Relaxed structures from a DFT study of CCN adsorbed on Al/Sc-terminated Al3Sc(111)

They can include metastable forms and reference structures, such as a clean host or a free molecule. Learned potentials proposed many of the starting structures, and made any amorphous part.

A slab (Al48C2NSc16), relaxed in rev-vdW-DF2 with the first 32 atoms held:
67
Lattice="11.5808 0 0 -5.7904 10.0292 0 0 0 22.5" pbc="T T F"
Sc 0 0 6
Al 2.895 0 6
Sc 5.79 0 6
Al 8.686 0 6
Al -1.448 2.507 6
Al 1.448 2.507 6
Al 4.343 2.507 6
Al 7.238 2.507 6
Sc -2.895 5.015 6
Al 0 5.015 6
Sc 2.895 5.015 6
Al 5.79 5.015 6
Al -4.343 7.522 6
Al -1.448 7.522 6
Al 1.448 7.522 6
Al 4.343 7.522 6
Al 1.448 0.836 8.364
Al 4.343 0.836 8.364
Al 7.238 0.836 8.364
Al 10.133 0.836 8.364
Sc 0 3.343 8.364
Al 2.895 3.343 8.364
Sc 5.79 3.343 8.364
Al 8.686 3.343 8.364
Al -1.448 5.85 8.364
Al 1.448 5.85 8.364
Al 4.343 5.85 8.364
Al 7.238 5.85 8.364
Sc -2.895 8.358 8.364
Al 0 8.358 8.364
Sc 2.895 8.358 8.364
Al 5.79 8.358 8.364
Sc 2.885 1.661 10.676
Sc 8.681 1.707 10.696
Al 7.241 4.165 10.713
Al -2.892 6.692 10.728
Sc -0.015 6.685 10.722
Sc 5.791 6.671 10.736
Al 4.364 9.252 10.713
Al 0.003 1.698 10.818
Al 5.779 1.703 10.76
Al -1.396 4.16 10.762
Al 1.446 4.169 10.843
Al 4.364 4.165 10.835
Al 2.875 6.655 10.757
Al -4.332 9.171 10.822
Al -1.491 9.169 10.765
Al 1.486 9.178 10.793
Al 3.988 7.848 12.941
Sc 5.753 0.001 13.046
Sc -2.883 5.012 13.016
Al 4.322 2.448 13.145
Al 8.585 0.155 13.243
Al 7.221 2.513 13.237
Al 5.881 4.815 13.245
Al -2.909 10.026 13.201
Sc 5.756 9.977 13.214
Al -1.416 2.539 13.25
Al 1.444 2.523 13.275
Al 0.009 4.989 13.271
Sc 2.997 5.078 13.289
Al -4.275 7.506 13.267
Al -1.494 7.528 13.258
Al 1.35 7.539 13.263
C 5.54 8 14.326
N 4.698 5.604 14.634
C 5.071 6.813 14.637

A slab (Al48C2NSc16), relaxed in rev-vdW-DF2 with the first 32 atoms held:
67
Lattice="11.5808 0 0 -5.7904 10.0292 0 0 0 22.5" pbc="T T F"
Sc 0 0 6
Al 2.895 0 6
Sc 5.79 0 6
Al 8.686 0 6
Al -1.448 2.507 6
Al 1.448 2.507 6
Al 4.343 2.507 6
Al 7.238 2.507 6
Sc -2.895 5.015 6
Al 0 5.015 6
Sc 2.895 5.015 6
Al 5.79 5.015 6
Al -4.343 7.522 6
Al -1.448 7.522 6
Al 1.448 7.522 6
Al 4.343 7.522 6
Al 1.448 0.836 8.364
Al 4.343 0.836 8.364
Al 7.238 0.836 8.364
Al 10.133 0.836 8.364
Sc 0 3.343 8.364
Al 2.895 3.343 8.364
Sc 5.79 3.343 8.364
Al 8.686 3.343 8.364
Al -1.448 5.85 8.364
Al 1.448 5.85 8.364
Al 4.343 5.85 8.364
Al 7.238 5.85 8.364
Sc -2.895 8.358 8.364
Al 0 8.358 8.364
Sc 2.895 8.358 8.364
Al 5.79 8.358 8.364
Sc 2.885 1.663 10.745
Sc 8.646 1.671 10.661
Al -1.448 4.186 10.719
Sc 5.781 6.684 10.711
Al 0 1.713 10.792
Al 5.775 1.708 10.764
Al 1.424 4.166 10.776
Al 4.374 4.167 10.753
Al 7.209 4.192 10.771
Al -2.909 6.727 10.797
Sc -0.008 6.668 10.759
Al 2.899 6.741 10.766
Al -4.345 9.175 10.789
Al -1.464 9.171 10.762
Al 1.476 9.171 10.765
Al 4.348 9.197 10.801
Al 9.769 2.394 12.955
Sc 2.992 5.08 13.037
Al -2.801 9.924 13.119
Sc 0.028 10.027 13.059
Al 7.113 2.555 13.174
Sc -2.786 4.99 13.178
Al -1.435 7.561 13.226
Al 2.902 9.944 13.222
Sc 0.058 0.154 13.263
Al 1.802 2.579 13.308
Al 4.45 2.588 13.271
Al 0.169 5.079 13.29
Al 5.858 5.058 13.276
Al -4.303 7.547 13.28
Al 1.522 7.548 13.306
Al 4.41 7.576 13.288
C -1.142 3.771 14.284
N 0.561 1.863 14.621
C -0.352 2.748 14.56

A slab (Al48C2NSc16), relaxed in rev-vdW-DF2 with the first 32 atoms held:
67
Lattice="11.5808 0 0 -5.7904 10.0292 0 0 0 22.5" pbc="T T F"
Sc 0 0 6
Al 2.895 0 6
Sc 5.79 0 6
Al 8.686 0 6
Al -1.448 2.507 6
Al 1.448 2.507 6
Al 4.343 2.507 6
Al 7.238 2.507 6
Sc -2.895 5.015 6
Al 0 5.015 6
Sc 2.895 5.015 6
Al 5.79 5.015 6
Al -4.343 7.522 6
Al -1.448 7.522 6
Al 1.448 7.522 6
Al 4.343 7.522 6
Al 1.448 0.836 8.364
Al 4.343 0.836 8.364
Al 7.238 0.836 8.364
Al 10.133 0.836 8.364
Sc 0 3.343 8.364
Al 2.895 3.343 8.364
Sc 5.79 3.343 8.364
Al 8.686 3.343 8.364
Al -1.448 5.85 8.364
Al 1.448 5.85 8.364
Al 4.343 5.85 8.364
Al 7.238 5.85 8.364
Sc -2.895 8.358 8.364
Al 0 8.358 8.364
Sc 2.895 8.358 8.364
Al 5.79 8.358 8.364
Sc 2.89 1.68 10.708
Al 5.781 1.697 10.741
Al 1.414 4.159 10.749
Al 7.209 4.183 10.741
Al -2.911 6.714 10.73
Sc -0.026 6.666 10.739
Al 2.896 6.683 10.717
Al 4.331 9.186 10.745
Al -0.017 1.711 10.762
Sc 8.666 1.667 10.773
Al -1.435 4.16 10.756
Al 4.384 4.161 10.754
Sc 5.785 6.709 10.767
Al 1.488 9.15 10.84
Al -4.308 9.191 10.751
Al -1.471 9.172 10.808
Sc 0.02 0.012 13.03
Sc 2.91 5.001 13.02
Sc -2.892 5.06 13.029
Sc 5.813 0.075 13.087
Al 7.175 2.679 13.147
Al 2.861 0.029 13.181
Al 4.346 2.574 13.221
Al -0.005 4.947 13.197
Al 1.446 7.341 13.183
Al 4.271 7.579 13.23
Al -1.417 2.548 13.268
Al 1.439 2.528 13.259
Al 5.781 5.05 13.288
Al -4.277 7.57 13.273
Al 8.825 0.102 13.414
Al -1.471 7.516 13.471
C 0.08 8.216 14.506
N 7.493 0.098 14.802
C 0.939 9.132 14.882

A slab (Al48C2NSc16), relaxed in rev-vdW-DF2 with the first 32 atoms held:
67
Lattice="11.5808 0 0 -5.7904 10.0292 0 0 0 22.5" pbc="T T F"
Sc 0 0 6
Al 2.895 0 6
Sc 5.79 0 6
Al 8.686 0 6
Al -1.448 2.507 6
Al 1.448 2.507 6
Al 4.343 2.507 6
Al 7.238 2.507 6
Sc -2.895 5.015 6
Al 0 5.015 6
Sc 2.895 5.015 6
Al 5.79 5.015 6
Al -4.343 7.522 6
Al -1.448 7.522 6
Al 1.448 7.522 6
Al 4.343 7.522 6
Al 1.448 0.836 8.364
Al 4.343 0.836 8.364
Al 7.238 0.836 8.364
Al 10.133 0.836 8.364
Sc 0 3.343 8.364
Al 2.895 3.343 8.364
Sc 5.79 3.343 8.364
Al 8.686 3.343 8.364
Al -1.448 5.85 8.364
Al 1.448 5.85 8.364
Al 4.343 5.85 8.364
Al 7.238 5.85 8.364
Sc -2.895 8.358 8.364
Al 0 8.358 8.364
Sc 2.895 8.358 8.364
Al 5.79 8.358 8.364
Sc 2.899 1.646 10.71
Al 0.002 1.683 10.744
Sc 8.691 1.703 10.718
Al -1.448 4.173 10.726
Al 4.342 4.158 10.737
Al 7.199 4.173 10.742
Al 1.463 9.223 10.72
Al 5.785 1.724 10.756
Al 1.397 4.133 10.777
Al -2.895 6.71 10.767
Sc 0.022 6.667 10.826
Al 2.891 6.722 10.756
Sc 5.763 6.687 10.779
Al -4.327 9.155 10.765
Al -1.474 9.16 10.774
Al 4.291 9.194 10.766
Sc 5.784 0.043 13.034
Sc 8.675 5.009 13.033
Sc -5.785 10.023 13.034
Sc 2.857 4.976 13.068
Al 1.494 7.766 13.143
Al 8.701 0.085 13.23
Al 1.445 2.399 13.162
Al -1.408 2.526 13.23
Al 4.371 2.503 13.222
Al 7.218 2.52 13.243
Al 5.821 4.91 13.152
Al -4.314 7.543 13.295
Al -1.448 7.53 13.287
Al -2.894 9.989 13.287
Al -0.118 4.919 13.421
Al 4.425 7.599 13.432
C 2.904 6.872 14.433
N 1.171 5.083 14.838
C 1.994 6.028 14.855

A slab (Al48C2NSc16), relaxed in rev-vdW-DF2 with the first 32 atoms held:
67
Lattice="11.5808 0 0 -5.7904 10.0292 0 0 0 22.5" pbc="T T F"
Sc 0 0 6
Al 2.895 0 6
Sc 5.79 0 6
Al 8.686 0 6
Al -1.448 2.507 6
Al 1.448 2.507 6
Al 4.343 2.507 6
Al 7.238 2.507 6
Sc -2.895 5.015 6
Al 0 5.015 6
Sc 2.895 5.015 6
Al 5.79 5.015 6
Al -4.343 7.522 6
Al -1.448 7.522 6
Al 1.448 7.522 6
Al 4.343 7.522 6
Al 1.448 0.836 8.364
Al 4.343 0.836 8.364
Al 7.238 0.836 8.364
Al 10.133 0.836 8.364
Sc 0 3.343 8.364
Al 2.895 3.343 8.364
Sc 5.79 3.343 8.364
Al 8.686 3.343 8.364
Al -1.448 5.85 8.364
Al 1.448 5.85 8.364
Al 4.343 5.85 8.364
Al 7.238 5.85 8.364
Sc -2.895 8.358 8.364
Al 0 8.358 8.364
Sc 2.895 8.358 8.364
Al 5.79 8.358 8.364
Al -0.004 1.695 10.721
Sc 2.883 1.669 10.724
Al -1.438 4.179 10.73
Sc -0.012 6.686 10.74
Sc 5.784 6.684 10.726
Al -1.474 9.184 10.747
Al 5.776 1.708 10.761
Sc 8.681 1.675 10.757
Al 1.418 4.169 10.758
Al 4.372 4.166 10.776
Al 7.225 4.183 10.77
Al -2.91 6.717 10.778
Al 2.897 6.726 10.774
Al -4.33 9.164 10.773
Al 1.475 9.173 10.764
Al 4.341 9.185 10.775
Sc 5.79 0.006 13.042
Sc 2.926 5.035 13.069
Sc 0.023 0.115 13.159
Al 1.684 2.499 13.151
Al 7.08 2.545 13.195
Sc -2.822 4.994 13.167
Al 0.087 5.197 13.181
Al -1.495 7.619 13.168
Al -2.843 9.947 13.156
Al 2.86 9.901 13.223
Al 9.822 2.324 13.268
Al 4.38 2.55 13.312
Al 5.798 5.049 13.293
Al -4.325 7.549 13.31
Al 1.493 7.544 13.316
Al 4.375 7.535 13.292
N 0.094 1.974 14.171
C -1.194 4.055 14.27
C -0.063 3.305 14.361
